Relaxed point defects in MgGeN2 (Pna21)

Each is one defect in a periodic cell, named by the atoms that it adds and removes. Nearby atoms may have rearranged, and its site needn't be the most stable one. Unless it was free, the lattice is the bulk crystal's, which may come from another functional.

Mg in place of one N atom (Ge16Mg17N31, charge +1), loosely relaxed in r2SCAN:
64
Lattice="-5.4975 -6.6068 5.1707 5.4975 -6.6068 5.1707 -5.4975 6.6068 5.1707" pbc="T T T"
N -2.213 2.363 2.113
Mg -0.48 -0.836 2.644
N -0.376 -4.027 4.486
N -3.166 0.691 4.512
N -3.326 -2.378 4.672
N -0.579 -0.93 4.758
Mg 0.424 -5.824 5.071
Mg -2.333 -4.139 5.106
Mg -5.129 0.84 5.141
Mg -5.115 -5.754 5.153
Mg 3.206 -4.096 5.191
Ge 0.361 -2.49 5.214
Ge -5.224 -2.253 5.203
Ge -2.4 -0.863 5.214
Mg -2.359 2.457 5.2
Ge -5.109 4.143 5.204
N -2.454 -7.32 7.021
N 3.085 -7.347 7.112
N 0.218 -2.6 7.109
N -2.473 -0.85 7.135
N -5.187 4.015 7.06
N -5.019 -5.727 7.244
N 0.58 -5.72 7.158
Mg -3.79 -2.619 7.24
N -4.983 0.919 7.249
N -2.261 -4.194 7.251
N -2.243 2.319 7.276
N -7.713 2.361 7.279
Mg -0.37 -0.634 7.526
Mg -0.509 -7.417 7.634
Ge -0.385 -4.285 7.693
Mg -6.039 -0.842 7.658
Mg -3.232 -9.106 7.752
Mg 2.236 -9.105 7.781
Ge -3.23 -5.789 7.753
Ge 2.364 -5.776 7.809
Ge -3.184 0.789 7.81
Ge -5.92 2.465 7.788
Ge -5.874 -4.082 7.884
Mg -1.702 -2.408 8.515
N -0.694 -7.401 9.632
N -3.19 -5.879 9.616
N -0.487 -3.96 9.584
N -8.645 0.69 9.646
N -0.365 -10.53 9.66
N -0.647 -0.988 9.712
N -3.115 0.737 9.677
N -3.355 -8.979 9.845
N -5.947 -4.08 9.79
N -8.841 -2.389 9.816
N -3.321 -2.365 9.78
N -6.084 -0.98 9.756
Ge -2.422 -7.411 10.305
Mg -5.081 -5.775 10.319
Ge -5.143 -2.517 10.343
Ge -7.882 -0.856 10.334
Mg -2.413 -4.197 10.417
Ge -2.421 -0.787 10.439
N -2.481 -7.337 12.193
N -5.173 -2.554 12.209
N -4.924 -5.555 12.389
Mg -3.259 -9.122 12.904
Ge -3.168 -5.774 12.961
Ge -5.932 -4.072 12.968

Mg in place of one N atom (Ge16Mg17N31, charge +3), loosely relaxed in r2SCAN:
64
Lattice="-5.4975 -6.6068 5.1707 5.4975 -6.6068 5.1707 -5.4975 6.6068 5.1707" pbc="T T T"
Mg -0.167 -0.449 1.984
N -2.117 2.327 2.07
Mg -1.363 -2.198 3.349
N -0.355 -3.889 4.426
N -3.052 0.782 4.513
N -3.196 -2.281 4.552
N -0.501 -0.894 4.653
Ge -5.024 -2.395 5.145
Mg -4.995 0.852 5.126
Mg -2.249 2.543 5.149
Mg 0.466 -5.717 5.156
Mg -2.281 -4.091 5.226
Mg 3.267 -4.081 5.174
Ge 0.519 -2.416 5.247
Ge -5.032 4.149 5.208
Ge -2.315 -0.72 5.274
N -5.077 -2.576 7.021
N 3.204 -7.346 7.146
N -2.517 -7.246 7.052
N 0.408 -2.573 7.095
N -2.35 -0.704 7.124
N -5.185 4.076 7.102
N -4.889 0.89 7.218
N -2.247 2.38 7.239
N 0.596 -5.644 7.251
N -2.17 -4.181 7.282
N -7.641 2.488 7.265
Mg 2.008 -9.074 7.497
Mg -0.535 -7.324 7.737
Mg -5.939 -0.818 7.713
Ge -5.789 2.383 7.715
Mg -3.207 -9.06 7.772
Ge 2.393 -5.773 7.824
Ge -3.159 -5.675 7.818
Ge -5.81 -4.122 7.759
Ge -0.349 -4.114 7.802
Mg -3.177 -2.449 7.806
Mg -0.416 -0.832 7.776
Ge -3.112 0.84 7.818
N -0.327 -10.508 9.607
N -5.789 -3.996 9.62
N -8.505 0.792 9.627
N -3.079 -5.839 9.673
N -0.311 -3.97 9.667
N -3.061 0.757 9.688
Mg 0.515 -12.291 9.766
N -0.501 -7.481 9.814
N -8.757 -2.317 9.83
N -6.046 -0.861 9.793
N -3.221 -8.936 9.852
N -3.284 -2.315 9.914
N -0.473 -0.841 9.996
Mg -2.249 -4.07 10.321
Ge -5.132 -2.399 10.3
Ge -7.832 -0.772 10.35
Ge -2.291 -7.394 10.36
Mg -5.014 -5.754 10.393
Ge -2.333 -0.785 10.411
N -5.366 -2.496 12.148
N -2.38 -7.261 12.221
N -4.938 -5.612 12.533
Mg -3.127 -9.071 12.916
Ge -3.071 -5.699 12.929
Ge -5.975 -4.056 12.917

Mg in place of one N atom (Ge16Mg17N31, charge +5), loosely relaxed in r2SCAN:
64
Lattice="-5.4975 -6.6068 5.1707 5.4975 -6.6068 5.1707 -5.4975 6.6068 5.1707" pbc="T T T"
Mg -0.226 -0.584 1.976
Mg -1.395 -2.251 3.372
N -0.352 -3.889 4.43
N -3.051 0.789 4.51
N -3.201 -2.285 4.561
N -0.501 -0.885 4.594
Mg 3.25 -4.091 5.113
Ge -5.022 -2.396 5.111
Mg -4.996 0.853 5.122
Mg 0.47 -5.707 5.157
Mg -2.282 -4.102 5.211
Ge 0.512 -2.403 5.225
Mg -2.29 2.535 5.211
Ge -5.025 4.142 5.211
Ge -2.312 -0.716 5.263
N -2.55 -7.265 7.037
N -5.066 -2.561 7.01
N 3.177 -7.356 7.147
N 0.383 -2.531 7.071
N -2.354 -0.714 7.109
N -5.175 4.042 7.098
N 3.306 -4.272 7.188
N -4.877 0.896 7.2
N 0.584 -5.645 7.252
N -2.129 -4.165 7.264
N -2.247 2.37 7.269
N -7.634 2.489 7.284
Mg 2.007 -9.102 7.502
Mg -0.468 -7.374 7.725
Mg -5.921 -0.757 7.719
Ge -5.779 2.369 7.724
Mg -3.216 -9.087 7.786
Ge 2.366 -5.801 7.836
Ge -0.29 -4.079 7.797
Ge -6.088 -3.787 7.842
Mg -3.163 -2.453 7.815
Mg -0.44 -0.82 7.775
Ge -3.114 0.821 7.816
Ge -2.771 -5.715 7.918
N -0.319 -10.521 9.615
N -5.812 -3.988 9.616
N -8.508 0.784 9.628
Mg 0.512 -12.311 9.714
N -3.057 -5.831 9.694
N -0.304 -3.964 9.653
N -3.071 0.74 9.681
N -0.507 -7.485 9.803
N -8.75 -2.324 9.827
N -6.036 -0.867 9.798
N -3.224 -8.93 9.852
N -3.277 -2.328 9.911
N -0.468 -0.836 10.035
Ge -5.104 -2.383 10.314
Ge -7.828 -0.78 10.31
Ge -2.279 -7.429 10.388
Mg -5.024 -5.764 10.385
Mg -2.22 -4.039 10.367
Ge -2.343 -0.785 10.412
N -5.364 -2.528 12.141
N -2.361 -7.256 12.233
N -4.93 -5.619 12.519
Mg -3.206 -9.012 12.909
Ge -3.065 -5.693 12.929
Ge -5.976 -4.077 12.921

Mg in place of one N atom (Ge16Mg17N31, charge -1), loosely relaxed in r2SCAN:
64
Lattice="-5.4975 -6.6068 5.1707 5.4975 -6.6068 5.1707 -5.4975 6.6068 5.1707" pbc="T T T"
Mg -0.317 -0.496 2.427
N -0.212 -4 4.437
N -3.119 0.722 4.481
N -3.094 -5.794 4.558
N -3.243 -2.381 4.665
N -0.498 -0.884 4.666
Mg -2.082 -4.057 5.097
Mg 0.492 -5.785 5.161
Ge -5.06 -2.433 5.196
Ge 0.471 -2.436 5.165
Ge -2.329 -0.806 5.159
Mg -5.038 0.83 5.196
Mg -2.362 2.532 5.183
Ge -5.126 4.164 5.19
Mg 3.276 -4.126 5.268
Mg -4.29 -4.681 6.316
N 0.294 -2.62 7.015
N -2.492 -0.717 7.026
N 3.118 -7.265 7.068
N -5.105 -2.766 7.064
N -5.183 4.092 7.06
N -2.23 -7.439 7.154
N 0.496 -5.686 7.242
N -2.278 -4.302 7.229
N 3.078 -4.125 7.337
N -4.959 0.934 7.262
N -7.673 2.401 7.264
N -2.212 2.37 7.262
Mg -0.554 -0.89 7.534
Mg 2.367 -9.053 7.749
Mg -3.21 -9.1 7.766
Mg -0.38 -7.434 7.83
Ge 2.287 -5.737 7.782
Ge -0.465 -4.16 7.77
Mg -3.194 -2.492 7.826
Mg -5.912 -0.912 7.777
Ge -3.158 0.843 7.794
Ge -5.867 2.503 7.756
Ge -6.115 -4.386 7.937
Ge -3.234 -6.049 7.975
N -0.314 -4.036 9.645
N -0.711 -1.146 9.577
N -0.285 -10.618 9.659
N -3.057 0.742 9.66
N -5.923 -3.95 9.817
N -6.061 -0.882 9.846
N -3.221 -8.959 9.86
N -0.498 -7.528 9.912
N -2.965 -5.893 9.855
N -8.827 -2.281 9.88
N -3.344 -2.345 9.877
Mg -4.994 -5.717 10.341
Mg -2.257 -4.073 10.344
Ge -5.136 -2.418 10.43
Ge -2.358 -0.827 10.373
Ge -2.285 -7.457 10.492
Ge -7.846 -0.779 10.469
N -5.069 -2.562 12.302
N -2.377 -7.352 12.354
N -4.954 -5.699 12.555
Ge -5.904 -4.073 12.945
Mg -3.318 -9.035 12.999
Ge -3.082 -5.748 12.989
Mg -5.203 -6.038 14.873

Mg in place of one N atom (Ge16Mg17N31, charge -3), loosely relaxed in r2SCAN:
64
Lattice="-5.4975 -6.6068 5.1707 5.4975 -6.6068 5.1707 -5.4975 6.6068 5.1707" pbc="T T T"
Mg -0.404 -0.897 2.702
N -3.282 -2.312 4.427
N -0.394 -4.036 4.528
N -3.087 0.69 4.547
N -0.538 -0.952 4.783
Mg 0.492 -5.806 5.143
Mg -5.159 -5.714 5.198
Mg -2.432 -4.054 5.192
Mg 3.232 -4.088 5.19
Ge -5.109 -2.297 5.212
Ge -2.372 -0.901 5.199
Mg -5.069 0.761 5.158
Mg -2.324 2.495 5.181
Ge -5.098 4.102 5.216
Ge 0.366 -2.515 5.288
N 3.267 -7.374 7.096
N -2.605 -7.249 7.111
N 0.214 -2.661 7.144
N -2.406 -0.826 7.123
N -5.156 3.993 7.092
N 0.816 -5.953 7.159
N -2.909 -3.921 7.19
N -5.142 -5.774 7.279
N 3.172 -4.265 7.264
N -4.97 0.927 7.281
N -7.695 2.313 7.292
N -2.255 2.342 7.258
Mg 2.232 -9.084 7.542
Mg -0.555 -7.436 7.549
Mg -4.018 -2.321 7.507
Mg -0.345 -0.677 7.577
Ge -0.397 -4.647 7.666
Ge -5.965 -4.044 7.735
Mg -3.231 -9.094 7.775
Ge 2.483 -5.866 7.83
Ge -3.343 -5.621 7.759
Ge -3.155 0.777 7.801
Ge -5.917 2.459 7.827
Mg -6.083 -0.78 7.874
Mg -1.671 -2.66 8.353
N -0.363 -10.515 9.579
N -0.687 -7.46 9.619
N -3.192 -5.865 9.642
N -5.96 -4.068 9.676
N -0.371 -4.043 9.651
N -0.531 -0.985 9.685
N -3.042 0.707 9.667
N -8.754 0.767 9.655
N -3.352 -8.991 9.86
N -8.82 -2.349 9.861
N -6.246 -0.742 9.942
Ge -5.12 -2.39 9.989
N -3.039 -2.438 9.972
Ge -2.406 -7.411 10.302
Mg -5.101 -5.736 10.28
Mg -2.284 -4.252 10.437
Ge -2.275 -0.829 10.422
Ge -7.993 -0.745 10.432
N -5.207 -2.547 12.016
N -2.486 -7.348 12.217
N -4.942 -5.571 12.345
Mg -3.304 -9.153 12.944
Ge -5.909 -4.03 12.87
Ge -3.202 -5.775 12.974

Mg in place of one N atom (Ge16Mg17N31, charge +4, atomic moments summing to 0.5 μB), loosely relaxed in r2SCAN:
64
Lattice="-5.4975 -6.6068 5.1707 5.4975 -6.6068 5.1707 -5.4975 6.6068 5.1707" pbc="T T T"
Mg -0.185 -0.495 2.012
N -2.168 2.334 2.045
Mg -1.38 -2.224 3.354
N -0.353 -3.888 4.426
N -3.053 0.785 4.51
N -3.197 -2.283 4.552
N -0.5 -0.889 4.621
Mg 3.257 -4.087 5.142
Ge -5.018 -2.396 5.125
Mg -4.995 0.853 5.125
Mg 0.468 -5.712 5.153
Mg -2.28 -4.095 5.218
Ge 0.514 -2.409 5.236
Mg -2.275 2.539 5.181
Ge -5.033 4.151 5.213
Ge -2.313 -0.718 5.266
N -2.514 -7.266 7.042
N -5.071 -2.569 7.013
N 3.193 -7.35 7.146
N 0.395 -2.555 7.083
N -2.35 -0.71 7.114
N -5.181 4.064 7.103
N 0.587 -5.646 7.25
N -4.882 0.892 7.21
N -2.149 -4.173 7.273
N -2.246 2.372 7.253
N -7.637 2.489 7.274
Mg 2.008 -9.085 7.491
Mg -0.503 -7.345 7.737
Mg -5.932 -0.789 7.712
Ge -5.782 2.376 7.718
Mg -3.21 -9.079 7.776
Ge 2.374 -5.791 7.828
Ge -0.321 -4.099 7.802
Ge -5.952 -3.967 7.797
Mg -3.168 -2.449 7.811
Mg -0.424 -0.823 7.772
Ge -3.111 0.828 7.817
Ge -2.976 -5.7 7.862
N -0.324 -10.513 9.61
N -5.805 -3.99 9.625
N -8.506 0.787 9.63
N -3.065 -5.837 9.687
N -0.306 -3.966 9.662
N -3.065 0.748 9.684
Mg 0.512 -12.301 9.758
N -3.224 -8.935 9.85
N -0.503 -7.484 9.814
N -8.758 -2.321 9.83
N -6.04 -0.864 9.79
N -3.279 -2.321 9.914
N -0.472 -0.839 10.007
Mg -2.233 -4.054 10.343
Ge -5.116 -2.387 10.306
Ge -7.829 -0.78 10.325
Ge -2.286 -7.416 10.375
Mg -5.018 -5.758 10.388
Ge -2.333 -0.783 10.412
N -5.368 -2.51 12.144
N -2.374 -7.257 12.227
N -4.933 -5.613 12.523
Mg -3.166 -9.043 12.916
Ge -3.07 -5.694 12.932
Ge -5.974 -4.068 12.919

Ge in place of one N atom (Ge17Mg16N31, charge +1, atomic moments summing to 1.3 μB), loosely relaxed in r2SCAN:
64
Lattice="-5.4975 -6.6068 5.1707 5.4975 -6.6068 5.1707 -5.4975 6.6068 5.1707" pbc="T T T"
Mg -0.696 -1.148 2.794
N -0.333 -4.003 4.488
N -3.081 0.708 4.492
N -3.292 -2.384 4.678
N -0.552 -0.933 4.802
Mg 0.468 -5.782 5.176
Mg -2.268 -4.121 5.205
Mg 3.195 -4.101 5.197
Ge -5.094 -2.474 5.206
Ge 0.442 -2.486 5.229
Ge -2.388 -0.836 5.245
Mg -5.023 0.817 5.184
Mg -2.341 2.498 5.177
Ge -5.08 4.16 5.219
Ge -5.032 -5.77 6.985
N -2.229 -7.383 7.087
N 3.035 -7.336 7.075
N -5.184 -2.55 7.079
N 0.352 -2.578 7.077
N -2.489 -0.733 7.096
N -5.15 4.005 7.081
N -7.671 2.39 7.224
N -2.236 2.358 7.237
N 0.547 -5.672 7.257
N -2.118 -4.225 7.289
N 3.109 -4.137 7.299
N -4.948 0.944 7.26
Mg -0.54 -0.868 7.618
Mg -3.198 -9.072 7.738
Mg -5.946 -0.779 7.75
Mg 2.249 -9.139 7.752
Mg -0.351 -7.442 7.785
Ge -2.906 -5.83 7.832
Ge 2.321 -5.762 7.801
Ge -0.335 -4.123 7.814
Mg -3.235 -2.528 7.771
Ge -3.168 0.836 7.816
Ge -5.885 2.453 7.794
Ge -6.129 -3.95 7.855
N -0.386 -10.579 9.62
N -8.501 0.728 9.621
N -3.036 -5.884 9.7
N -5.877 -3.989 9.704
N -0.278 -4.014 9.677
N -3.077 0.732 9.68
N -3.286 -8.955 9.817
N -3.284 -2.368 9.841
N -0.578 -0.982 9.758
N -6.008 -0.928 9.811
N -0.518 -7.538 9.855
N -8.784 -2.316 9.885
Mg -2.234 -4.09 10.315
Ge -2.311 -7.459 10.382
Mg -5.017 -5.768 10.357
Ge -5.073 -2.441 10.369
Ge -7.783 -0.816 10.391
Ge -2.347 -0.83 10.37
N -2.389 -7.326 12.238
N -5.133 -2.591 12.222
N -4.957 -5.671 12.542
Ge -3.074 -5.757 12.916
Ge -5.957 -4.074 12.917
Mg -3.277 -9 12.986
Mg -5.041 -5.827 14.789

Ge in place of one N atom (Ge17Mg16N31, charge +3), loosely relaxed in r2SCAN:
64
Lattice="-5.4975 -6.6068 5.1707 5.4975 -6.6068 5.1707 -5.4975 6.6068 5.1707" pbc="T T T"
N -2.187 2.436 2.111
Mg -0.474 -0.828 2.677
N -3.21 -2.331 4.343
N -0.355 -4.015 4.492
N -3.148 0.73 4.517
N -0.558 -0.897 4.801
Mg -2.334 -4.1 4.999
Ge -4.982 -2.442 4.956
Mg -5.105 -5.812 5.121
Mg 0.415 -5.806 5.127
Ge -2.399 -0.871 5.108
Mg -5.108 0.858 5.148
Mg 3.208 -4.091 5.162
Ge 0.392 -2.48 5.197
Mg -2.343 2.471 5.22
Ge -5.134 4.158 5.19
N -2.428 -7.283 7.061
N 3.128 -7.228 7.125
Ge -4.007 -2.68 7.125
N 0.256 -2.578 7.083
N -2.675 -1.001 7.081
N -5.21 4.04 7.05
N -5.017 -5.675 7.24
N 0.533 -5.681 7.213
N -2.419 -4.09 7.204
N -4.997 0.948 7.233
N -2.241 2.24 7.263
N -7.702 2.313 7.298
Mg 2.28 -9.085 7.499
Mg -0.417 -0.684 7.504
Mg -3.229 -9.122 7.713
Ge -0.381 -4.185 7.698
Mg -0.504 -7.411 7.759
Ge -3.225 -5.775 7.772
Ge 2.347 -5.723 7.827
Mg -6.092 -0.679 7.756
Ge -3.242 0.762 7.811
Ge -5.924 2.488 7.799
Ge -5.931 -4.211 7.961
Mg -1.909 -2.423 8.577
N -0.354 -10.613 9.637
N -3.109 -5.913 9.62
N -0.512 -3.951 9.567
N -0.672 -0.99 9.667
N -8.638 0.687 9.664
N -3.14 0.735 9.668
N -3.331 -8.983 9.806
N -0.564 -7.531 9.846
N -5.895 -4.053 9.786
N -6.079 -0.966 9.785
N -8.839 -2.382 9.868
N -3.274 -2.373 10.089
Ge -2.376 -7.471 10.342
Mg -5.014 -5.777 10.352
Ge -5.135 -2.469 10.396
Ge -7.874 -0.842 10.371
Mg -2.365 -4.249 10.468
Ge -2.387 -0.725 10.473
N -2.479 -7.354 12.213
N -5.255 -2.56 12.25
N -4.933 -5.598 12.393
Ge -5.943 -4.131 12.944
Mg -3.262 -9.083 12.957
Ge -3.182 -5.792 12.978

Ge in place of one N atom (Ge17Mg16N31, charge +5), loosely relaxed in r2SCAN:
64
Lattice="-5.4975 -6.6068 5.1707 5.4975 -6.6068 5.1707 -5.4975 6.6068 5.1707" pbc="T T T"
N -2.207 2.433 2.108
Mg -0.442 -0.838 2.648
N -0.338 -4.011 4.498
N -3.166 0.726 4.525
N -0.58 -0.92 4.732
N -3.395 -2.4 4.875
Mg -2.286 -4.207 4.957
Mg -5.103 -5.826 5.144
Mg 0.442 -5.78 5.132
Mg 3.158 -4.09 5.176
Ge 0.395 -2.475 5.198
Ge -2.356 -0.785 5.168
Mg -5.117 0.868 5.163
Mg -2.339 2.492 5.169
Ge -5.126 4.141 5.2
Ge -3.715 -2.619 6.831
N -2.499 -7.273 7.055
N 0.284 -2.558 7.076
N -2.569 -0.955 7.109
N -5.21 4.015 7.051
N 3.12 -7.244 7.189
N -5.01 -5.646 7.244
N 0.553 -5.644 7.206
N -2.364 -4.081 7.213
N -2.261 2.227 7.211
N 0.252 -9.182 7.274
N -4.995 0.91 7.252
Mg 2.339 -9.111 7.434
N -7.707 2.32 7.388
Mg -0.577 -7.294 7.628
Mg -0.394 -0.712 7.582
Mg -3.239 -9.126 7.71
Ge -0.362 -4.151 7.7
Ge -3.222 -5.744 7.786
Ge 2.332 -5.723 7.838
Mg -6.054 -0.726 7.814
Ge -3.238 0.757 7.826
Ge -5.896 2.467 7.812
Ge -5.964 -4.229 7.889
Mg -1.923 -2.443 8.675
Ge 0.289 -9.013 9.544
N -0.413 -10.671 9.618
N -3.122 -5.891 9.627
N -0.523 -3.948 9.574
N -8.672 0.654 9.645
N -5.847 -3.97 9.711
N -0.667 -0.991 9.716
N -3.124 0.728 9.68
N -3.334 -8.975 9.796
N -0.608 -7.474 9.769
N -8.842 -2.392 9.849
N -6.077 -0.947 9.885
N -3.266 -2.377 10.204
Ge -2.413 -7.456 10.331
Mg -5.037 -5.776 10.295
Ge -7.913 -0.856 10.375
Mg -2.35 -4.277 10.528
Ge -5.111 -2.429 10.453
Ge -2.368 -0.71 10.519
N -2.422 -7.35 12.201
N -4.926 -5.638 12.334
Mg -3.255 -9.065 12.942
Ge -5.994 -4.256 12.908
Ge -3.178 -5.825 12.968

Ge in place of one N atom (Ge17Mg16N31, charge -1), loosely relaxed in r2SCAN:
64
Lattice="-5.4975 -6.6068 5.1707 5.4975 -6.6068 5.1707 -5.4975 6.6068 5.1707" pbc="T T T"
Mg -0.678 -1.119 2.801
N -0.339 -4.023 4.494
N -3.069 0.695 4.491
N -3.298 -2.397 4.683
N -0.571 -0.988 4.849
Mg 0.479 -5.781 5.197
Mg -2.292 -4.143 5.227
Mg 3.226 -4.104 5.216
Ge -5.104 -2.488 5.219
Ge 0.453 -2.51 5.24
Mg -5.015 0.806 5.184
Mg -2.338 2.507 5.16
Ge -5.1 4.181 5.219
Ge -2.393 -0.854 5.254
Ge -5.057 -5.876 7.031
N 2.997 -7.375 7.064
N -2.23 -7.328 7.094
N 0.412 -2.59 7.087
N -5.202 -2.497 7.082
N -2.495 -0.724 7.1
N -5.175 3.977 7.082
N -2.253 2.37 7.229
N 0.576 -5.663 7.271
N -2.081 -4.189 7.304
N 3.165 -4.145 7.314
N -4.956 0.932 7.265
Mg -0.518 -0.865 7.571
Mg -3.217 -9.027 7.717
Mg 2.232 -9.146 7.76
Mg -0.361 -7.419 7.786
Ge -2.99 -5.763 7.837
Ge 2.366 -5.765 7.79
Ge -0.315 -4.116 7.828
Ge -6.004 -4.029 7.834
Mg -3.249 -2.524 7.768
Mg -5.966 -0.774 7.77
Ge -3.173 0.845 7.817
Ge -5.902 2.44 7.793
N -0.392 -10.568 9.58
N -8.505 0.733 9.575
N -2.98 -5.862 9.732
N -0.252 -4.024 9.692
N -5.898 -3.944 9.724
N -0.62 -1.04 9.651
N -3.074 0.736 9.683
Mg 0.436 -12.441 9.78
N -3.279 -8.957 9.806
N -0.507 -7.541 9.847
N -3.305 -2.366 9.836
N -6.016 -0.898 9.828
N -8.791 -2.299 9.906
Mg -5.024 -5.777 10.195
Mg -2.222 -4.075 10.315
Ge -2.3 -7.447 10.376
Ge -5.093 -2.428 10.38
Ge -7.801 -0.78 10.406
Ge -2.336 -0.843 10.358
N -2.394 -7.328 12.235
N -5.147 -2.575 12.232
N -2.19 -4.217 12.393
N -4.971 -5.664 12.475
Ge -3.114 -5.76 12.892
Ge -5.957 -4.082 12.897
Mg -3.224 -9.018 13.003

Ge in place of one N atom (Ge17Mg16N31, charge +2, atomic moments summing to 0.7 μB), loosely relaxed in r2SCAN:
64
Lattice="-5.4975 -6.6068 5.1707 5.4975 -6.6068 5.1707 -5.4975 6.6068 5.1707" pbc="T T T"
N -2.218 2.388 2.095
Mg -0.507 -0.881 2.657
N -3.219 -2.312 4.422
N -0.36 -4.022 4.493
N -3.146 0.735 4.51
N -0.543 -0.923 4.731
Mg -2.342 -4.087 5.047
Ge -5.004 -2.428 4.989
Mg -5.099 -5.818 5.142
Mg 0.426 -5.806 5.128
Mg -5.096 0.848 5.15
Mg 3.216 -4.099 5.155
Ge 0.385 -2.48 5.198
Ge -2.363 -0.835 5.164
Mg -2.352 2.484 5.223
Ge -5.144 4.147 5.177
N -5.201 4.022 7.039
N -2.422 -7.297 7.053
N 3.092 -7.253 7.12
N 0.25 -2.583 7.083
N -2.405 -0.755 7.066
N 0.502 -5.677 7.213
N -2.446 -4.12 7.215
Ge -4.283 -2.754 7.209
N -4.956 0.959 7.232
N -5.031 -5.795 7.251
N -7.687 2.32 7.287
N -2.238 2.345 7.28
Mg 2.279 -9.094 7.556
Mg -0.356 -0.67 7.579
Mg -3.239 -9.093 7.734
Mg -0.503 -7.417 7.738
Ge -0.418 -4.18 7.719
Ge -3.241 -5.803 7.773
Ge 2.314 -5.742 7.825
Mg -6.041 -0.666 7.764
Ge -3.173 0.812 7.792
Ge -5.908 2.478 7.797
Ge -5.955 -4.293 7.93
Mg -2.055 -2.339 8.419
N -0.339 -10.618 9.629
N -3.108 -5.911 9.627
N -0.491 -3.972 9.581
N -0.67 -0.996 9.686
N -8.63 0.695 9.665
N -3.129 0.739 9.662
N -3.326 -8.983 9.831
N -0.574 -7.524 9.818
N -5.915 -4.082 9.781
N -8.848 -2.374 9.84
N -6.075 -0.974 9.79
N -3.272 -2.379 10.064
Ge -2.372 -7.462 10.348
Mg -5.026 -5.801 10.341
Mg -2.356 -4.22 10.44
Ge -5.131 -2.496 10.379
Ge -7.875 -0.848 10.362
Ge -2.392 -0.739 10.465
N -2.446 -7.352 12.225
N -5.224 -2.557 12.239
N -4.909 -5.586 12.383
Mg -3.25 -9.104 12.934
Ge -5.933 -4.115 12.934
Ge -3.162 -5.783 12.977

Ge in place of one N atom (Ge17Mg16N31, charge +4, atomic moments summing to 0.7 μB), loosely relaxed in r2SCAN:
64
Lattice="-5.4975 -6.6068 5.1707 5.4975 -6.6068 5.1707 -5.4975 6.6068 5.1707" pbc="T T T"
N -2.218 2.41 2.091
Mg -0.473 -0.845 2.66
N -0.355 -4.015 4.495
N -3.26 -2.36 4.503
N -3.154 0.724 4.513
N -0.567 -0.9 4.778
Ge -5.078 -2.426 4.921
Mg -2.317 -4.141 5.016
Mg -5.104 -5.818 5.113
Mg 0.417 -5.806 5.119
Ge -2.386 -0.843 5.136
Mg 3.176 -4.096 5.152
Ge 0.386 -2.479 5.2
Mg -5.111 0.872 5.157
Mg -2.343 2.478 5.205
Ge -5.117 4.154 5.201
N -2.439 -7.278 7.056
N 3.106 -7.273 7.134
N 0.249 -2.575 7.088
N -2.625 -0.979 7.091
N -5.2 4.032 7.054
N -5.015 -5.68 7.222
N 0.53 -5.694 7.206
N -2.402 -4.086 7.215
Ge -3.851 -2.633 7.16
N -4.989 0.944 7.237
N -2.236 2.244 7.252
N -7.705 2.333 7.312
Mg -0.392 -0.669 7.518
Mg 2.266 -9.105 7.59
Mg -3.23 -9.118 7.714
Mg -0.52 -7.407 7.731
Ge -0.363 -4.196 7.699
Ge -3.223 -5.772 7.774
Ge 2.327 -5.755 7.822
Mg -6.095 -0.673 7.759
Ge -3.235 0.772 7.821
Ge -5.917 2.487 7.801
Ge -5.984 -4.28 7.921
Mg -1.797 -2.42 8.604
N -0.375 -10.618 9.641
N -3.119 -5.899 9.619
N -0.507 -3.949 9.57
N -5.884 -4.028 9.724
N -0.661 -0.985 9.69
N -8.646 0.682 9.657
N -3.136 0.73 9.673
N -3.34 -8.978 9.806
N -0.588 -7.511 9.844
N -6.082 -0.96 9.786
N -8.832 -2.384 9.861
N -3.288 -2.368 9.988
Ge -2.409 -7.458 10.344
Mg -5.023 -5.769 10.337
Ge -5.13 -2.455 10.381
Ge -7.878 -0.844 10.365
Mg -2.376 -4.233 10.47
Ge -2.393 -0.739 10.471
N -2.48 -7.347 12.211
N -5.239 -2.561 12.244
N -4.928 -5.585 12.379
Ge -5.946 -4.132 12.931
Mg -3.265 -9.082 12.952
Ge -3.179 -5.786 12.974

Ge in place of one Mg atom (Ge17Mg15N32, charge +1, atomic moments summing to 0.7 μB), loosely relaxed in r2SCAN:
64
Lattice="-5.4975 -6.6068 5.1707 5.4975 -6.6068 5.1707 -5.4975 6.6068 5.1707" pbc="T T T"
N -2.199 2.368 2.071
Mg -0.459 -0.83 2.582
N -0.345 -4.026 4.492
N -3.074 0.723 4.481
N -3.279 -2.348 4.662
N -0.527 -0.937 4.661
Ge -5.111 -5.779 5.174
Mg 0.472 -5.789 5.166
Mg -2.288 -4.101 5.163
Mg 3.218 -4.121 5.159
Ge 0.414 -2.477 5.203
Ge -5.06 -2.412 5.214
Ge -2.324 -0.819 5.198
Mg -5.018 0.813 5.166
Mg -2.272 2.484 5.161
Ge -5.068 4.075 5.214
N -2.415 -7.331 7.082
N 3.104 -7.318 7.068
N -5.15 -2.571 7.074
N 0.338 -2.593 7.07
N -2.407 -0.712 7.065
N -5.158 4.008 7.077
N 0.554 -5.671 7.249
N -4.923 -5.649 7.187
N -2.196 -4.243 7.243
N -4.949 0.941 7.252
N -7.714 2.356 7.284
N -2.205 2.37 7.256
Mg 2.286 -9.084 7.745
Mg -5.967 -0.8 7.747
Mg -0.464 -0.823 7.721
Mg -3.214 -9.101 7.766
Mg -0.458 -7.417 7.751
Ge -3.114 -5.77 7.796
Ge 2.349 -5.773 7.785
Ge -5.916 -4.103 7.777
Ge -0.398 -4.142 7.785
Mg -3.199 -2.483 7.75
Ge -3.153 0.831 7.785
Ge -5.904 2.461 7.797
N -0.296 -10.587 9.646
N -5.821 -4.019 9.637
N -3.094 -5.886 9.656
N -0.344 -4.047 9.655
N -8.723 0.712 9.705
N -3.079 0.718 9.653
N -3.282 -8.973 9.849
N -0.552 -7.528 9.841
N -8.783 -2.374 9.835
N -3.287 -2.355 9.837
N -0.53 -1 9.822
N -6.071 -0.918 9.833
Mg -5.035 -5.791 10.335
Mg -2.286 -4.116 10.347
Ge -2.347 -7.435 10.382
Ge -5.091 -2.455 10.356
Ge -7.856 -0.854 10.396
Ge -2.348 -0.826 10.376
N -5.158 -2.577 12.225
N -2.427 -7.311 12.26
N -4.972 -5.662 12.412
Mg -3.217 -9.098 12.914
Ge -3.191 -5.768 12.946
Ge -5.907 -4.123 12.923
